Relaxed crystal structures

Co2P (Amm2), relaxed in r2SCAN:
{"group": "Amm2", "cell": {"a": 3.407, "b": 10.03, "c": 5.602}, "sites": [["Co", "2a", 0, 0, 0], ["Co", "2b", 0.5, 0, 0.3265], ["Co", "4d", 0, 0.1872, 0.3668], ["Co", "4e", 0.5, 0.1283, 0.7171], ["P", "2a", 0, 0, 0.5896], ["P", "4e", 0.5, 0.1702, 0.0874]]}

TaFeP (P-62m), relaxed in r2SCAN:
{"group": "P-62m", "cell": {"a": 6.119, "c": 3.555}, "sites": [["Fe", "3f", 0.2485, 0, 0], ["Ta", "3g", 0.5891, 0, 0.5], ["P", "1b", 0, 0, 0.5], ["P", "2c", "1/3", "2/3", 0]]}

Ta3Fe3BP2 (P-62m), relaxed in r2SCAN:
{"group": "P-62m", "cell": {"a": 6.19, "c": 3.369}, "sites": [["Fe", "3f", 0.2416, 0, 0], ["Ta", "3g", 0.6042, 0, 0.5], ["B", "1b", 0, 0, 0.5], ["P", "2c", "1/3", "2/3", 0]]}

Ta3Tc3BP2 (P-62m), relaxed in r2SCAN:
{"group": "P-62m", "cell": {"a": 6.448, "c": 3.399}, "sites": [["Tc", "3f", 0.2401, 0, 0], ["Ta", "3g", 0.6013, 0, 0.5], ["B", "1b", 0, 0, 0.5], ["P", "2c", "1/3", "2/3", 0]]}

Ta6BP2 (P-62m), relaxed in r2SCAN:
{"group": "P-62m", "cell": {"a": 6.808, "c": 3.335}, "sites": [["Ta", "3f", 0.247, 0, 0], ["Ta", "3g", 0.6007, 0, 0.5], ["B", "1b", 0, 0, 0.5], ["P", "2c", "1/3", "2/3", 0]]}

Tc3Co3BP2 (P-62m), relaxed in PBE:
{"group": "P-62m", "cell": {"a": 5.632, "c": 3.673}, "sites": [["Co", "3f", 0.249, 0, 0], ["Tc", "3g", 0.5968, 0, 0.5], ["B", "1b", 0, 0, 0.5], ["P", "2c", "1/3", "2/3", 0]]}

Ni6BP2 (P-62m), relaxed in r2SCAN:
{"group": "P-62m", "cell": {"a": 5.762, "c": 3.122}, "sites": [["Ni", "3f", 0.2507, 0, 0], ["Ni", "3g", 0.61, 0, 0.5], ["B", "1b", 0, 0, 0.5], ["P", "2c", "1/3", "2/3", 0]]}

Co6BP2 (P-62m), relaxed in r2SCAN:
{"group": "P-62m", "cell": {"a": 5.599, "c": 3.289}, "sites": [["Co", "3f", 0.2489, 0, 0], ["Co", "3g", 0.6044, 0, 0.5], ["B", "1b", 0, 0, 0.5], ["P", "2c", "1/3", "2/3", 0]]}

Co3Be3BP2 (P-62m), relaxed in r2SCAN:
{"group": "P-62m", "cell": {"a": 5.523, "c": 3.11}, "sites": [["Be", "3f", 0.2215, 0, 0], ["Co", "3g", 0.6141, 0, 0.5], ["B", "1b", 0, 0, 0.5], ["P", "2c", "1/3", "2/3", 0]]}
